Relaxed structures: FePd3Pt5

In FePd3Pt5, the spins of the Fe atoms were started parallel, alternating in sign from one plane of Fe to the next, or absent. Indices refer to the conventional cell of the ordered crystal (Imm2). On the tetragonal axes of the simpler crystal in which Pd and Pt aren't told apart, (001) is of the type {100} and (110) is of the type {101}. The atoms, the lattice and the sizes of the moments relaxed in each state.

FePd3Pt5 (Imm2), spins ferromagnetic, relaxed in r2SCAN:
{"group": "Imm2", "cell": {"a": 3.891, "b": 8.299, "c": 8.28}, "sites": [["Fe", "2a", 0, 0, 0.9983], ["Pd", "2a", 0, 0, 0.6699], ["Pd", "4d", 0, 0.337, 0.6637], ["Pt", "2a", 0, 0, 0.3296], ["Pt", "4d", 0, 0.3288, 0.9997], ["Pt", "4d", 0, 0.3376, 0.3378]]}

FePd3Pt5 (Imm2), spins ferromagnetic, relaxed in PBEsol:
{"group": "Imm2", "cell": {"a": 3.865, "b": 8.235, "c": 8.213}, "sites": [["Fe", "2a", 0, 0, 0.9985], ["Pd", "2a", 0, 0, 0.6699], ["Pd", "4d", 0, 0.3369, 0.6637], ["Pt", "2a", 0, 0, 0.3294], ["Pt", "4d", 0, 0.329, 0.9999], ["Pt", "4d", 0, 0.3374, 0.3376]]}

FePd3Pt5 (Imm2), spins ferromagnetic, relaxed in HSE06:
{"group": "Imm2", "cell": {"a": 3.907, "b": 8.274, "c": 8.261}, "sites": [["Fe", "2a", 0, 0, 0.998], ["Pd", "2a", 0, 0, 0.6701], ["Pd", "4d", 0, 0.3373, 0.6635], ["Pt", "2a", 0, 0, 0.3304], ["Pt", "4d", 0, 0.329, 0.9995], ["Pt", "4d", 0, 0.3374, 0.3378]]}

FePd3Pt5 (Imm2), spins alternating (001) planes, relaxed in r2SCAN:
{"group": "Imm2", "cell": {"a": 3.896, "b": 8.293, "c": 8.274}, "sites": [["Fe", "2a", 0, 0, 0.9987], ["Pd", "2a", 0, 0, 0.6699], ["Pd", "4d", 0, 0.3368, 0.6637], ["Pt", "2a", 0, 0, 0.3298], ["Pt", "4d", 0, 0.3289, 0.9996], ["Pt", "4d", 0, 0.3375, 0.3375]]}

FePd3Pt5 (Imm2), spins alternating (001) planes, relaxed in PBEsol:
{"group": "Imm2", "cell": {"a": 3.87, "b": 8.226, "c": 8.21}, "sites": [["Fe", "2a", 0, 0, 0.9989], ["Pd", "2a", 0, 0, 0.67], ["Pd", "4d", 0, 0.3367, 0.6637], ["Pt", "2a", 0, 0, 0.3297], ["Pt", "4d", 0, 0.3291, 0.9997], ["Pt", "4d", 0, 0.3373, 0.3373]]}

FePd3Pt5 (Imm2), spins alternating (001) planes, relaxed in HSE06:
{"group": "Imm2", "cell": {"a": 3.874, "b": 8.304, "c": 8.288}, "sites": [["Fe", "2a", 0, 0, 0.9992], ["Pd", "2a", 0, 0, 0.6705], ["Pd", "4d", 0, 0.3368, 0.6631], ["Pt", "2a", 0, 0, 0.3304], ["Pt", "4d", 0, 0.3288, 0.9993], ["Pt", "4d", 0, 0.3379, 0.3375]]}

FePd3Pt5 (started in Imm2), spins alternating (110) planes, relaxed in r2SCAN:
{"group": "C2", "cell": {"a": 9.156, "b": 8.271, "c": 3.9, "beta": 115.16}, "sites": [["Fe", "2a", 0, 0.9987, 0], ["Pd", "2a", 0, 0.6699, 0], ["Pd", "4c", 0.1633, 0.1639, 0.6633], ["Pt", "2a", 0, 0.3296, 0], ["Pt", "4c", 0.1627, 0.8372, 0.6629], ["Pt", "4c", 0.1713, 0.4998, 0.6713]]}

FePd3Pt5 (started in Imm2), spins alternating (110) planes, relaxed in PBEsol:
{"group": "C2", "cell": {"a": 9.089, "b": 8.211, "c": 3.871, "beta": 115.19}, "sites": [["Fe", "2a", 0, 0.9987, 0], ["Pd", "2a", 0, 0.67, 0], ["Pd", "4c", 0.1632, 0.1638, 0.6632], ["Pt", "2a", 0, 0.3296, 0], ["Pt", "4c", 0.1629, 0.8372, 0.663], ["Pt", "4c", 0.1709, 0.4999, 0.671]]}

FePd3Pt5 (Imm2), no spin, relaxed in r2SCAN:
{"group": "Imm2", "cell": {"a": 3.868, "b": 8.249, "c": 8.243}, "sites": [["Fe", "2a", 0, 0, 0.997], ["Pd", "2a", 0, 0, 0.6697], ["Pd", "4d", 0, 0.3371, 0.6637], ["Pt", "2a", 0, 0, 0.3274], ["Pt", "4d", 0, 0.3277, 0], ["Pt", "4d", 0, 0.3387, 0.3392]]}

FePd3Pt5 (Imm2), no spin, relaxed in PBEsol:
{"group": "Imm2", "cell": {"a": 3.847, "b": 8.19, "c": 8.187}, "sites": [["Fe", "2a", 0, 0, 0.997], ["Pd", "2a", 0, 0, 0.6695], ["Pd", "4d", 0, 0.3368, 0.6639], ["Pt", "2a", 0, 0, 0.3276], ["Pt", "4d", 0, 0.3283, 0.0002], ["Pt", "4d", 0, 0.3382, 0.3389]]}

FePd3Pt5 (Imm2), no spin, relaxed in HSE06:
{"group": "Imm2", "cell": {"a": 3.883, "b": 8.233, "c": 8.265}, "sites": [["Fe", "2a", 0, 0, 0.0002], ["Pd", "2a", 0, 0, 0.6692], ["Pd", "4d", 0, 0.3365, 0.6629], ["Pt", "2a", 0, 0, 0.3313], ["Pt", "4d", 0, 0.3252, 0.9996], ["Pt", "4d", 0, 0.3367, 0.3372]]}
